Relaxed structures from a DFT study of Zr on Al's site in GaAl7N8 (Cm)

They can include metastable forms and reference structures, such as a clean host or a free molecule. Learned potentials proposed many of the starting structures, and made any amorphous part.

A periodic cell (Al27Ga4N32Zr, charge +1), relaxed in r2SCAN:
64
Lattice="-5.0094 -6.2314 -5.3961 5.0094 -6.2314 5.3961 -5.0098 -6.2314 5.3975" pbc="T T T"
Al -5.055 -7.815 -2.713
Al -2.491 -9.406 -1.799
N -4.381 -9.336 -1.842
N -4.513 -6.23 -1.796
Zr -2.447 -6.229 -1.804
N -6.915 -12.462 0.022
Al -5.005 -12.461 0.001
N -6.964 -9.318 -0.016
Ga -5.014 -9.338 -0.005
N -1.905 -9.336 0
Al 0.003 -9.344 0.002
N -1.904 -3.124 0
N -1.914 -6.229 0.157
Al -7.516 -10.872 0.852
N -4.384 -10.933 0.901
Al -2.499 -10.904 0.888
N 0.614 -10.87 0.926
N -4.395 -7.75 0.928
N 0.621 -7.836 0.937
N 0.621 -4.625 0.937
N 0.613 -1.59 0.926
Al -2.507 -7.824 0.968
Al -2.508 -4.636 0.968
N -6.854 -14.15 2.626
N -6.854 -10.773 2.626
Al -4.952 -14.064 2.673
N -1.934 -14.024 2.691
Al -4.953 -10.859 2.673
N -1.934 -10.899 2.691
Al -0.045 -10.877 2.683
Al -5.006 -7.777 2.712
N -1.891 -7.801 2.737
Al 0.003 -7.79 2.713
N -1.891 -4.659 2.737
Al 0.003 -4.671 2.714
N -4.41 -15.592 3.606
Al -2.515 -15.573 3.599
N -4.454 -12.461 3.552
Al -2.512 -12.461 3.592
Al -2.515 -9.35 3.6
N 0.628 -9.356 3.554
N -4.409 -9.331 3.607
Al 2.519 -9.285 3.597
N -4.371 -6.231 3.562
Al -2.481 -6.23 3.607
N 0.59 -6.231 3.599
Al 2.491 -6.23 3.595
Ga -4.956 -12.462 5.446
N -1.939 -12.461 5.4
Al -0.045 -12.462 5.435
N -1.954 -9.373 5.381
Ga -0.004 -9.355 5.392
Al -5.006 -9.348 5.4
N 3.056 -6.23 5.39
Al -2.507 -7.819 6.249
Al -2.5 -14.017 6.314
Al -2.501 -10.906 6.314
N 0.613 -10.942 6.324
N 0.625 -7.759 6.297
Al 2.51 -7.788 6.284
N -1.892 -13.989 8.1
N -1.891 -10.933 8.1
Al 0.004 -10.915 8.108
Ga -0.002 -12.461 10.789

A periodic cell (Al27Ga4N32Zr, charge -1, atomic moments summing to 1.2 μB), relaxed in r2SCAN:
64
Lattice="-5.0094 -6.2314 -5.3961 5.0094 -6.2314 5.3961 -5.0098 -6.2314 5.3975" pbc="T T T"
Al -4.999 -7.776 -2.69
Al -2.498 -9.4 -1.817
N -4.386 -9.346 -1.841
N -4.485 -6.231 -1.78
Zr -2.128 -6.229 -1.768
N -6.925 -12.461 0.018
Al -5.013 -12.462 0.014
N -6.966 -9.298 -0.032
Ga -5.024 -9.344 -0.008
N -1.921 -9.333 0.002
Al -0.012 -9.311 -0.006
Al -5.003 -6.23 0.007
Ga -0.062 -6.231 0.01
N -1.922 -3.125 0.003
Al -0.012 -3.147 -0.006
N -1.98 -6.23 0.388
Al -7.536 -10.853 0.844
N -4.375 -10.93 0.893
Al -2.495 -10.904 0.893
N 0.592 -10.859 0.906
N -4.431 -7.773 0.946
N 0.62 -7.816 0.934
N 0.62 -4.644 0.932
N 0.592 -1.6 0.907
Al -2.544 -7.831 1.003
Al -2.545 -4.629 1.002
N -6.833 -14.278 2.525
N -6.832 -10.644 2.524
Al -4.981 -14.08 2.674
N -1.904 -14.023 2.683
N -1.902 -10.901 2.681
Al 0.013 -10.915 2.707
Al -4.98 -10.845 2.673
Al -5.026 -7.78 2.72
Al -0.009 -7.792 2.703
Al -0.007 -4.667 2.703
N -1.897 -7.823 2.77
N -1.895 -4.636 2.769
N -4.402 -12.462 3.494
N -4.398 -15.601 3.606
Al -2.512 -15.55 3.599
Al -2.493 -12.461 3.584
Al -2.511 -9.374 3.597
N -4.398 -9.323 3.607
N 0.623 -9.344 3.555
Al 2.511 -9.293 3.58
N -4.377 -6.231 3.562
Al -2.484 -6.229 3.602
N 0.571 -6.23 3.602
Al 2.472 -6.229 3.604
N -1.917 -12.462 5.397
N -1.957 -9.393 5.362
Ga -0.016 -9.349 5.388
N 3.058 -6.23 5.389
Ga 5.006 -6.23 5.394
Al -2.527 -7.839 6.24
Al -2.506 -14.002 6.309
Al -2.506 -10.921 6.307
N 0.578 -10.918 6.343
N 0.634 -7.763 6.291
Al 2.514 -7.786 6.29
N -1.907 -13.969 8.109
N -1.908 -10.955 8.107
Al -0.017 -10.913 8.116

A periodic cell (Al27Ga4N32Zr, charge -3), relaxed in r2SCAN:
64
Lattice="-5.0094 -6.2314 -5.3961 5.0094 -6.2314 5.3961 -5.0098 -6.2314 5.3975" pbc="T T T"
Al -4.969 -7.794 -2.717
N -4.534 -6.232 -1.865
N -4.369 -9.351 -1.833
Al -2.485 -9.374 -1.818
Al -7.497 -9.335 -1.815
Zr -2.092 -6.232 -1.594
N -6.961 -9.336 -0.051
Ga -10.006 -12.463 0.005
Al -5.012 -12.463 0.027
N -1.938 -12.463 0.013
Ga -5.038 -9.397 -0.01
N -1.932 -9.349 0.007
Al -0.009 -9.207 -0.005
Al -4.747 -6.232 0.04
Al -0.009 -3.256 -0.005
N -1.932 -3.114 0.007
N -2.819 -6.232 0.289
Al -7.538 -10.865 0.852
N -4.375 -10.949 0.899
Al -2.498 -10.91 0.908
N 0.596 -10.836 0.873
N 0.596 -1.627 0.873
N -4.522 -7.915 1.012
Al -2.606 -7.858 0.978
N 0.757 -7.829 0.993
Al -2.606 -4.605 0.978
N 0.757 -4.634 0.993
N -6.832 -14.227 2.536
N -6.832 -10.699 2.536
N -1.852 -14.066 2.666
Al -4.958 -14.047 2.724
Al -4.958 -10.879 2.725
N -1.852 -10.86 2.666
Al 0.04 -10.901 2.679
N -1.86 -7.805 2.713
Al 0.046 -7.786 2.687
N -1.86 -4.658 2.713
Al 0.046 -4.678 2.687
Al -5.027 -7.814 2.758
N -4.174 -12.463 3.341
N -4.367 -15.588 3.624
Al -2.337 -12.463 3.583
Al -2.488 -9.36 3.581
N -4.367 -9.338 3.624
N 0.64 -9.343 3.563
Al 2.524 -9.321 3.578
N -4.362 -6.232 3.553
Al -2.468 -6.232 3.565
N 0.587 -6.232 3.626
Al 2.486 -6.232 3.626
Ga -5.011 -12.463 5.262
N -1.952 -9.358 5.345
N -1.788 -12.463 5.41
Ga -0.029 -9.298 5.387
N -1.916 -6.232 5.385
Al -2.529 -7.83 6.248
Al -2.402 -13.998 6.313
Al -2.402 -10.928 6.313
Al 2.512 -7.785 6.304
N 0.634 -7.745 6.295
N 0.487 -10.78 6.408
N -1.888 -13.977 8.158
N -1.888 -10.95 8.158
Al -0.017 -10.881 8.154

A periodic cell (Al27Ga4N32Zr, charge -3, atomic moments summing to 1 μB), relaxed in r2SCAN:
64
Lattice="-5.0094 -6.2314 -5.3961 5.0094 -6.2314 5.3961 -5.0098 -6.2314 5.3975" pbc="T T T"
Al -4.984 -7.791 -2.705
Al -7.495 -9.359 -1.794
N -4.363 -9.352 -1.837
Al -2.47 -9.398 -1.8
N -4.623 -6.232 -1.818
Zr -2.215 -6.232 -1.739
Ga -9.993 -12.463 0.016
N -1.926 -12.463 0.012
N -6.981 -9.377 -0.02
Ga -5.057 -9.402 -0.01
N -1.909 -9.34 0.012
N -1.908 -3.123 0.012
Al -4.782 -6.231 0.073
N -2.853 -6.232 0.245
Al -7.531 -10.958 0.932
N -4.349 -10.95 0.878
Al -2.476 -10.903 0.907
N 0.592 -10.842 0.896
N 0.592 -1.622 0.896
N -4.53 -7.924 1.017
Al -2.62 -7.846 0.962
N 0.71 -7.82 0.952
Al -2.62 -4.617 0.962
N 0.71 -4.643 0.952
N -6.748 -14.297 2.571
N -6.748 -10.629 2.571
Al -4.898 -14.053 2.692
N -1.864 -14.083 2.678
Al -4.898 -10.874 2.692
Al 0.026 -10.904 2.692
N -1.864 -10.843 2.678
N -1.864 -7.801 2.696
Al 0.039 -7.786 2.672
N -1.865 -4.663 2.696
Al 0.039 -4.678 2.672
Al -5.034 -7.815 2.761
N -4.156 -12.463 3.354
N -4.362 -15.592 3.634
Al -2.307 -12.463 3.594
N -4.362 -9.335 3.634
Al -2.485 -9.336 3.602
N 0.647 -9.343 3.56
Al 2.539 -9.297 3.596
N -4.362 -6.232 3.558
Al -2.463 -6.232 3.556
N 0.601 -6.232 3.598
Al 2.49 -6.232 3.622
Ga -5.045 -12.463 5.231
N -1.864 -6.231 5.337
Al -4.995 -15.497 5.405
N -1.81 -12.463 5.432
Al -4.995 -9.429 5.405
N -1.972 -9.318 5.376
Ga -0.048 -9.293 5.387
Al 0.023 -6.232 5.393
Al -2.429 -14.009 6.304
Al -2.429 -10.917 6.304
Al 2.533 -7.792 6.303
Al -2.522 -7.736 6.328
N 0.66 -7.744 6.274
N 0.479 -10.771 6.414
N -1.898 -13.969 8.146
N -1.898 -10.957 8.146
Al -0.025 -10.88 8.157

A periodic cell (Al27Ga4N32Zr, charge -2, atomic moments summing to 0.6 μB), relaxed in r2SCAN:
64
Lattice="-5.0094 -6.2314 -5.3961 5.0094 -6.2314 5.3961 -5.0098 -6.2314 5.3975" pbc="T T T"
Al -4.981 -7.788 -2.706
N -4.511 -6.232 -1.853
Al -2.48 -9.377 -1.811
Al -7.502 -9.338 -1.805
N -4.366 -9.349 -1.844
Al -2.48 -3.086 -1.811
Zr -2.129 -6.232 -1.612
Ga -9.997 -12.463 0.004
Al -5.002 -12.463 0.003
N -1.927 -12.463 0.005
Ga -5.042 -9.392 -0.024
N -6.969 -9.342 -0.038
N -1.908 -9.329 0.007
N -1.907 -3.134 0.007
Al -4.754 -6.232 0.053
N -2.815 -6.232 0.296
Al -7.519 -10.876 0.868
N -4.359 -10.948 0.873
Al -2.48 -10.905 0.897
N 0.613 -10.851 0.894
N 0.612 -1.612 0.894
N -4.528 -7.919 1.012
Al -2.622 -7.859 0.997
N 0.724 -7.82 0.956
Al -2.623 -4.604 0.997
N 0.723 -4.644 0.956
N -6.808 -14.204 2.571
N -6.808 -10.722 2.571
Al -4.922 -14.055 2.67
N -1.866 -14.06 2.671
Al -4.922 -10.871 2.67
N -1.866 -10.866 2.671
Al 0.029 -10.907 2.69
N -1.867 -7.808 2.722
Al 0.037 -7.787 2.678
N -1.867 -4.655 2.722
Al 0.037 -4.676 2.678
Al -5.036 -7.814 2.757
N -4.22 -12.463 3.368
N -4.379 -15.579 3.628
Al -2.363 -12.463 3.585
Al -2.492 -9.357 3.591
N -4.379 -9.348 3.628
N 0.643 -9.346 3.552
N -4.366 -6.232 3.553
Al -2.47 -6.232 3.573
N 0.586 -6.232 3.605
Al 2.483 -6.232 3.618
Ga -5 -12.463 5.303
Al -4.994 -15.496 5.41
N -1.8 -12.463 5.405
Al -4.994 -9.43 5.409
N -1.959 -9.352 5.358
Ga -0.033 -9.302 5.372
N -1.905 -6.232 5.393
Al -2.413 -13.996 6.306
Al -2.413 -10.93 6.306
Al -2.51 -7.818 6.264
Al 2.529 -7.79 6.293
N 0.65 -7.747 6.269
N 0.482 -10.776 6.408
N -1.901 -13.982 8.148
N -1.901 -10.944 8.148
Al -0.026 -10.881 8.153

A periodic cell (Al27Ga4N32Zr, atomic moments summing to 0.6 μB), relaxed in r2SCAN:
64
Lattice="-5.0094 -6.2314 -5.3961 5.0094 -6.2314 5.3961 -5.0098 -6.2314 5.3975" pbc="T T T"
Ga -5.008 -6.231 -5.392
Al -5.038 -7.782 -2.698
Zr -2.326 -6.23 -1.935
Al -2.494 -9.415 -1.799
N -4.385 -9.337 -1.84
N -4.554 -6.23 -1.774
N -6.905 -12.462 0.016
Al -5.001 -12.462 0.002
N -6.966 -9.327 -0.012
Ga -5.02 -9.338 -0.005
N -1.909 -9.333 0.002
Al -0.002 -9.336 0.002
N -1.909 -3.127 0.002
Al -0.002 -3.124 0.002
Ga -0.001 -6.23 0.061
N -1.942 -6.23 0.199
Al -7.538 -10.886 0.876
N -4.37 -10.929 0.89
Al -2.489 -10.901 0.893
N 0.588 -10.861 0.919
N -4.414 -7.76 0.94
N 0.619 -7.83 0.935
N 0.619 -4.631 0.935
N 0.588 -1.6 0.919
Al -2.524 -7.806 0.962
Al -2.524 -4.654 0.962
N -6.801 -14.249 2.592
N -6.801 -10.675 2.592
Al -4.934 -14.088 2.662
N -1.937 -14.024 2.697
N -1.937 -10.899 2.697
Al -0.029 -10.91 2.699
Al -4.934 -10.835 2.662
Al -5.012 -7.773 2.719
N -1.892 -7.806 2.738
Al -0.002 -7.796 2.709
N -1.892 -4.654 2.737
Al -0.002 -4.665 2.709
N -4.395 -15.604 3.613
Al -2.507 -15.576 3.605
N -4.481 -12.462 3.552
Al -2.515 -12.461 3.602
N 0.624 -9.355 3.556
N -4.395 -9.319 3.612
Al -2.507 -9.347 3.605
Al 2.515 -9.277 3.597
N -4.37 -6.23 3.571
Al -2.478 -6.23 3.603
N 0.585 -6.23 3.595
Al 2.486 -6.23 3.602
N -1.944 -12.461 5.41
Al -0.027 -12.461 5.422
N -1.957 -9.364 5.384
Ga -0.01 -9.354 5.391
N 3.061 -6.23 5.394
Al -2.503 -14.018 6.314
Al -2.503 -10.905 6.313
N 0.595 -10.932 6.336
Al -2.529 -7.806 6.273
N 0.64 -7.762 6.286
Al 2.52 -7.791 6.289
N -1.898 -13.976 8.106
N -1.898 -10.947 8.105
Al -0.002 -10.919 8.115

A periodic cell (Al27Ga4N32Zr, charge +1), relaxed in r2SCAN:
64
Lattice="-5.0094 -6.2314 -5.3961 5.0094 -6.2314 5.3961 -5.0098 -6.2314 5.3975" pbc="T T T"
Al -5.006 -7.78 -2.7
N -4.377 -9.342 -1.862
Al -2.486 -9.35 -1.819
N -4.419 -6.225 -1.794
Al -2.52 -6.26 -1.741
N -6.929 -9.212 -0.079
Ga -4.959 -9.305 -0.03
N -1.939 -9.346 -0.01
Al -0.042 -9.319 -0.017
N -1.956 -6.24 0.036
Ga -0.006 -6.229 0.009
N -1.896 -3.102 0.038
Al 0.006 -3.115 0.013
Zr -7.441 -10.912 0.906
N -4.471 -10.941 0.925
Al -2.529 -10.899 0.904
N 0.523 -10.866 0.924
Al -2.503 -7.8 0.912
N 0.616 -7.83 0.919
N -4.39 -7.744 0.931
Al -2.495 -4.666 0.916
N 0.614 -4.639 0.925
N 0.62 -1.581 0.921
N -6.911 -14.004 2.699
Al -5.009 -14.014 2.702
N -1.889 -13.998 2.685
N -1.935 -10.9 2.702
Al -0.045 -10.901 2.735
Al -5.01 -7.791 2.702
N -1.89 -7.819 2.684
Al 0.005 -7.798 2.696
N -1.9 -4.668 2.719
Al 0.002 -4.673 2.699
Al -4.954 -10.906 2.76
N -6.858 -10.908 2.864
Al -2.522 -15.543 3.535
Al -2.491 -6.265 3.538
N -4.423 -15.576 3.599
N -4.374 -12.477 3.572
Al -2.486 -12.465 3.606
N 0.626 -9.352 3.56
N -4.409 -9.331 3.613
Al -2.512 -9.343 3.601
N -4.385 -6.232 3.556
N 0.603 -6.235 3.575
Al 2.498 -6.224 3.574
Al 2.516 -9.314 3.658
N -1.85 -6.37 5.317
Al 0.004 -12.452 5.409
N -1.896 -12.436 5.399
N -1.953 -9.375 5.393
Ga -0.003 -9.357 5.406
Al 0.059 -6.278 5.368
Ga 4.963 -6.26 5.372
N 3.016 -6.226 5.385
Al -2.508 -13.954 6.306
Al -2.505 -10.909 6.306
N 0.627 -10.938 6.325
Al -2.502 -7.847 6.303
N 0.624 -7.77 6.328
Al 2.508 -7.784 6.309
N -1.9 -14.024 8.098
N -1.892 -10.907 8.094
Al 0.004 -10.905 8.095

A periodic cell (Al27Ga4N32Zr, charge -1), relaxed in r2SCAN:
64
Lattice="-5.0094 -6.2314 -5.3961 5.0094 -6.2314 5.3961 -5.0098 -6.2314 5.3975" pbc="T T T"
Al -4.975 -7.794 -2.689
N -4.318 -9.326 -1.841
Al -2.423 -9.337 -1.787
N -4.411 -6.226 -1.797
Al -2.519 -6.23 -1.768
Ga -5.018 -9.457 0.039
N -1.804 -9.344 -0.011
Al -4.99 -6.269 0.003
N -1.982 -6.221 0.016
Ga -0.051 -6.176 0.019
N -1.895 -3.094 0.031
Al 0.007 -3.092 0.01
Zr -7.244 -10.793 0.848
Al -2.388 -10.898 0.907
N 0.55 -10.899 0.942
N -4.351 -7.78 0.907
Al -2.456 -7.83 0.885
Al -2.512 -4.664 0.901
N 0.601 -4.6 0.931
N 0.631 -1.578 0.913
N -4.239 -11.084 1.03
N 0.481 -7.668 1.017
N -6.919 -13.968 2.678
Al -5.033 -13.988 2.659
N -1.868 -13.998 2.669
N -1.875 -10.898 2.742
Al 0.008 -10.898 2.714
Al -4.997 -7.81 2.661
N -1.917 -7.812 2.7
Al -0.035 -7.762 2.748
N -1.91 -4.647 2.701
Al 0.009 -4.633 2.733
Al -4.894 -10.92 2.764
N -6.809 -10.881 2.887
N -4.55 -15.582 3.413
Al -2.642 -15.519 3.47
N -4.385 -6.234 3.528
Al -2.496 -6.247 3.532
N -4.361 -12.498 3.608
Al -2.467 -12.475 3.614
N -4.39 -9.331 3.62
Al -2.496 -9.344 3.605
N 0.639 -9.331 3.565
Al 2.531 -9.303 3.641
N 0.617 -6.208 3.598
Al 2.508 -6.221 3.578
N -2.804 -15.317 5.238
N -1.814 -6.363 5.288
Al -4.763 -15.504 5.359
N -1.888 -12.428 5.412
N -1.943 -9.358 5.402
Ga 0.004 -9.364 5.402
Al 0.112 -6.254 5.386
Ga -4.996 -6.228 5.377
N 3.087 -6.241 5.359
Al -2.639 -13.894 6.313
N 0.616 -10.961 6.289
Al -2.519 -10.893 6.3
Al -2.498 -7.811 6.289
N 0.643 -7.782 6.298
Al 2.528 -7.762 6.294
Al -0.038 -10.93 8.044
N -1.9 -14.014 8.076
N -1.919 -10.919 8.075

A periodic cell (Al27Ga4N32Zr, charge -1, atomic moments summing to 1.2 μB), relaxed in r2SCAN:
64
Lattice="-5.0094 -6.2314 -5.3961 5.0094 -6.2314 5.3961 -5.0098 -6.2314 5.3975" pbc="T T T"
Al -5.014 -7.779 -2.699
N -4.373 -9.331 -1.85
Al -2.489 -9.34 -1.806
N -4.434 -6.225 -1.793
Al -2.536 -6.25 -1.735
N -6.996 -9.018 -0.197
Ga -5.074 -9.335 -0.018
N -1.91 -9.345 -0.016
Ga -0.028 -6.216 0.004
N -1.902 -3.084 0.048
Al -0.003 -3.098 0.012
N -1.969 -6.251 0.052
Zr -7.123 -10.874 0.891
Al -2.506 -10.899 0.902
N 0.566 -10.842 0.903
N -4.394 -7.757 0.914
Al -2.514 -7.818 0.903
N 0.59 -7.793 0.921
Al -2.504 -4.664 0.906
N 0.589 -4.627 0.935
N 0.607 -1.576 0.921
N -4.407 -10.982 0.955
N -1.891 -13.968 2.645
N -6.918 -13.997 2.696
Al -5.017 -13.986 2.685
N -1.897 -10.89 2.701
Al 0.013 -10.89 2.68
Al -5.019 -7.81 2.681
N -1.893 -7.824 2.665
Al -0.003 -7.789 2.692
N -1.922 -4.66 2.708
Al -0.018 -4.657 2.729
Al -4.969 -10.888 2.772
N -6.826 -10.918 3.023
Al -2.554 -15.507 3.504
Al -2.503 -6.275 3.541
N -4.398 -6.237 3.532
N -4.451 -15.559 3.557
N -4.359 -12.47 3.584
Al -2.472 -12.45 3.602
N -4.385 -9.319 3.625
Al -2.495 -9.341 3.601
N 0.622 -9.335 3.566
N 0.622 -6.229 3.558
Al 2.509 -6.218 3.574
Al 2.515 -9.324 3.657
N -1.829 -6.501 5.245
Al 0.031 -6.267 5.344
Ga -4.994 -18.664 5.388
Al -4.996 -15.562 5.384
Al -0.004 -12.458 5.405
N -1.901 -12.389 5.406
N -1.953 -9.384 5.401
Ga -0.01 -9.348 5.403
N 3.055 -6.216 5.365
Al -2.539 -13.919 6.288
Al -2.527 -10.892 6.312
N 0.62 -10.933 6.314
Al -2.52 -7.84 6.291
N 0.63 -7.764 6.313
Al 2.511 -7.753 6.286
N -1.912 -14.019 8.09
N -1.898 -10.897 8.09
Al -0.002 -10.902 8.086

A periodic cell (Al27Ga4N32Zr, charge -3), relaxed in r2SCAN:
64
Lattice="-5.0094 -6.2314 -5.3961 5.0094 -6.2314 5.3961 -5.0098 -6.2314 5.3975" pbc="T T T"
Al -4.975 -7.789 -2.697
N -4.255 -9.281 -1.889
Al -2.401 -9.332 -1.796
N -4.417 -6.229 -1.799
Al -2.523 -6.237 -1.768
Al -2.484 -3.101 -1.761
Al -4.982 -12.411 -0.041
N -1.8 -9.345 -0.011
Al -4.981 -6.259 -0.002
N -1.958 -6.227 0.013
Ga -0.035 -6.17 0.021
N -1.905 -3.089 0.038
Al -0.001 -3.097 0.022
Ga -5.03 -9.454 0.053
Zr -7.094 -10.682 0.781
Al -2.378 -10.906 0.918
N 0.527 -10.907 0.936
Al -2.428 -7.819 0.892
N -4.279 -7.706 0.9
Al -2.514 -4.676 0.885
N 0.612 -1.581 0.912
N 0.487 -7.671 1.019
N 0.584 -4.601 0.969
N -4.209 -11.112 1.058
Al -5.023 -13.969 2.646
Al -5.028 -7.872 2.6
N -6.902 -13.968 2.679
N -1.874 -14.003 2.665
Al -4.953 -10.871 2.74
Al 0.03 -10.898 2.695
N -1.901 -7.829 2.706
N -1.947 -4.672 2.676
N -1.858 -10.905 2.759
Al -0.025 -7.758 2.753
Al -0.03 -4.607 2.83
N -6.832 -10.918 2.95
N -4.558 -15.582 3.392
Al -2.632 -15.542 3.468
N -4.406 -6.265 3.503
N -4.359 -12.477 3.604
Al -2.473 -12.477 3.619
Al -2.492 -9.356 3.616
N -4.378 -9.327 3.643
N 0.633 -9.33 3.57
Al -2.518 -6.273 3.555
N 0.626 -6.21 3.592
Al 2.503 -6.222 3.595
N -2.844 -15.295 5.209
N -1.857 -6.451 5.282
Al -4.757 -15.529 5.366
N -1.887 -12.436 5.425
N -1.954 -9.385 5.42
Ga -0.007 -9.341 5.406
Ga -4.973 -6.216 5.367
N 3.099 -6.244 5.362
Al -2.613 -13.926 6.323
Al -2.537 -10.907 6.324
N 0.614 -10.944 6.272
Al -2.519 -7.821 6.296
N 0.63 -7.746 6.278
Al 2.511 -7.75 6.285
Al -0.027 -10.946 8.036
N -1.929 -14.012 8.101
N -1.905 -10.931 8.083

A periodic cell (Al27Ga4N32Zr, charge -3, atomic moments summing to 1 μB), relaxed in r2SCAN:
64
Lattice="-5.0094 -6.2314 -5.3961 5.0094 -6.2314 5.3961 -5.0098 -6.2314 5.3975" pbc="T T T"
Al -4.974 -7.792 -2.692
N -4.286 -9.315 -1.884
Al -2.536 -6.214 -1.877
Al -2.416 -9.341 -1.792
N -4.441 -6.231 -1.787
Al -2.472 -3.074 -1.741
Ga -5.068 -9.495 0.049
N -1.814 -9.337 -0.021
Al -4.993 -6.271 0.005
N -1.997 -6.23 -0.029
Ga -0.069 -6.177 0
Al 0.002 -3.094 0.009
N -1.9 -3.084 0.052
Al -2.342 -10.899 0.921
N 0.423 -10.873 0.933
Zr -7.229 -10.828 0.877
N -4.335 -7.751 0.91
Al -2.464 -7.822 0.86
Al -2.517 -4.678 0.871
N 0.591 -4.606 0.931
N 0.604 -1.585 0.909
N -4.185 -11.1 1.047
N 0.48 -7.656 1.014
Al -5.004 -7.825 2.644
N -6.875 -14.011 2.701
Al -5.012 -13.987 2.655
N -1.87 -14.006 2.687
Al -4.909 -10.886 2.75
Al 0.013 -10.901 2.708
N -1.909 -7.828 2.67
Al -0.033 -7.755 2.744
N -1.919 -4.664 2.666
N -1.873 -10.892 2.78
Al -0.002 -4.625 2.752
N -6.762 -10.856 3.007
N -4.533 -15.589 3.396
Al -2.617 -15.549 3.5
Al -2.486 -6.266 3.524
N -4.383 -6.241 3.52
N -4.349 -12.487 3.603
Al -2.467 -12.474 3.629
N -4.37 -9.311 3.632
Al -2.488 -9.33 3.629
N 0.637 -9.325 3.57
N 0.639 -6.202 3.579
Al 2.515 -6.221 3.589
N -1.769 -6.459 5.206
N -2.853 -15.343 5.252
Al -4.776 -15.508 5.357
N -1.894 -12.437 5.432
N -1.96 -9.341 5.437
Ga -0.015 -9.338 5.411
N 3.096 -6.252 5.36
Ga -4.976 -6.216 5.385
Al 0.089 -6.21 5.363
Al -2.627 -13.932 6.319
N 0.609 -10.951 6.276
Al -2.528 -10.889 6.31
N 0.651 -7.76 6.29
Al 2.527 -7.754 6.306
Al -2.519 -7.718 6.327
Al -0.026 -10.935 8.04
N -1.906 -14.005 8.095
N -1.905 -10.93 8.078

A periodic cell (Al27Ga4N32Zr, charge -2, atomic moments summing to 0.6 μB), relaxed in r2SCAN:
64
Lattice="-5.0094 -6.2314 -5.3961 5.0094 -6.2314 5.3961 -5.0098 -6.2314 5.3975" pbc="T T T"
Al -4.97 -7.793 -2.696
N -4.276 -9.312 -1.876
Al -2.402 -9.337 -1.798
N -4.417 -6.229 -1.796
Al -2.522 -6.227 -1.775
Al -2.483 -3.097 -1.756
Ga -9.995 -12.441 -0.015
Ga -5.016 -9.422 0.014
N -1.813 -9.345 -0.011
Al -4.986 -6.266 0.002
N -1.976 -6.225 0.014
Ga -0.048 -6.178 0.016
N -1.9 -3.092 0.037
Al 0.002 -3.092 0.012
Zr -7.144 -10.722 0.805
Al -2.396 -10.902 0.914
N 0.531 -10.9 0.943
Al -2.439 -7.824 0.893
N -4.314 -7.746 0.909
Al -2.51 -4.671 0.898
N 0.596 -4.603 0.938
N 0.622 -1.579 0.909
N -4.252 -11.082 1.033
N 0.479 -7.667 1.026
Al -5.006 -7.826 2.642
N -6.911 -13.968 2.68
Al -5.029 -13.985 2.654
N -1.865 -14.003 2.668
Al 0.015 -10.899 2.7
N -1.912 -7.82 2.708
N -1.92 -4.66 2.696
Al -4.928 -10.907 2.762
N -1.877 -10.902 2.751
Al -0.035 -7.759 2.757
Al 0 -4.623 2.756
N -6.816 -10.902 2.923
N -4.555 -15.587 3.402
Al -2.637 -15.528 3.472
N -4.395 -6.246 3.522
N -4.358 -12.494 3.606
Al -2.469 -12.481 3.618
N -4.388 -9.329 3.625
Al -2.497 -9.35 3.613
N 0.632 -9.331 3.57
Al -2.505 -6.261 3.557
N 0.62 -6.203 3.598
Al 2.506 -6.229 3.585
N -2.83 -15.302 5.226
N -1.825 -6.408 5.288
Al -4.758 -15.522 5.368
N -1.887 -12.432 5.419
N -1.95 -9.368 5.414
Ga -0.003 -9.354 5.407
Al 0.069 -6.235 5.377
N 3.084 -6.241 5.361
Al -2.634 -13.904 6.316
N 0.618 -10.955 6.281
Al -2.524 -10.9 6.308
Al -2.506 -7.803 6.29
N 0.644 -7.77 6.292
Al 2.525 -7.758 6.293
Al -0.031 -10.939 8.04
N -1.912 -14.022 8.084
N -1.911 -10.933 8.077

A periodic cell (Al27Ga4N32Zr, atomic moments summing to 0.6 μB), relaxed in r2SCAN:
64
Lattice="-5.0094 -6.2314 -5.3961 5.0094 -6.2314 5.3961 -5.0098 -6.2314 5.3975" pbc="T T T"
Al -5.014 -7.779 -2.702
N -4.383 -9.343 -1.86
Al -2.492 -9.346 -1.819
N -4.451 -6.228 -1.78
Al -2.549 -6.242 -1.777
N -6.962 -9.183 -0.098
Ga -0.029 -12.458 0.005
Ga -5.02 -9.295 -0.038
N -1.946 -9.343 -0.018
Al -0.027 -9.328 -0.016
N -1.974 -6.243 0.019
Ga -0.026 -6.231 0
N -1.904 -3.096 0.046
Al -0.005 -3.111 0.007
N -4.499 -10.942 0.921
Al -2.534 -10.894 0.899
N 0.489 -10.847 0.91
Al -2.517 -7.802 0.894
N 0.598 -7.814 0.911
N -4.403 -7.749 0.93
Al -2.505 -4.669 0.907
N 0.598 -4.641 0.915
N 0.593 -1.589 0.915
Zr -7.321 -11.033 0.973
N -6.907 -14.006 2.698
Al -5.011 -14.01 2.699
N -1.893 -13.998 2.683
N -1.94 -10.897 2.701
Al -0.031 -10.908 2.699
Al -5.012 -7.789 2.705
N -1.893 -7.822 2.659
Al -0.001 -7.803 2.684
N -1.907 -4.668 2.709
Al -0.005 -4.67 2.694
Al -4.935 -10.9 2.782
N -6.803 -10.881 2.966
Al -2.496 -6.274 3.524
N -4.435 -15.573 3.585
Al -2.536 -15.542 3.551
N -4.363 -12.482 3.577
Al -2.477 -12.466 3.61
N 0.617 -9.351 3.564
N -4.391 -9.319 3.618
Al -2.5 -9.336 3.604
N -4.392 -6.23 3.558
N 0.617 -6.236 3.551
Al 2.506 -6.224 3.568
Al 2.511 -9.309 3.666
N -1.796 -6.445 5.242
Al 0.078 -6.299 5.344
Al -0.01 -12.451 5.416
N -1.907 -12.429 5.411
N -1.96 -9.366 5.405
Ga -0.014 -9.355 5.406
N 3.012 -6.223 5.38
Al -2.528 -13.969 6.291
Al -2.518 -10.902 6.302
N 0.617 -10.934 6.325
Al -2.53 -7.815 6.302
N 0.633 -7.778 6.327
Al 2.513 -7.779 6.312
N -1.903 -14.023 8.093
N -1.899 -10.904 8.088
Al -0.002 -10.903 8.097
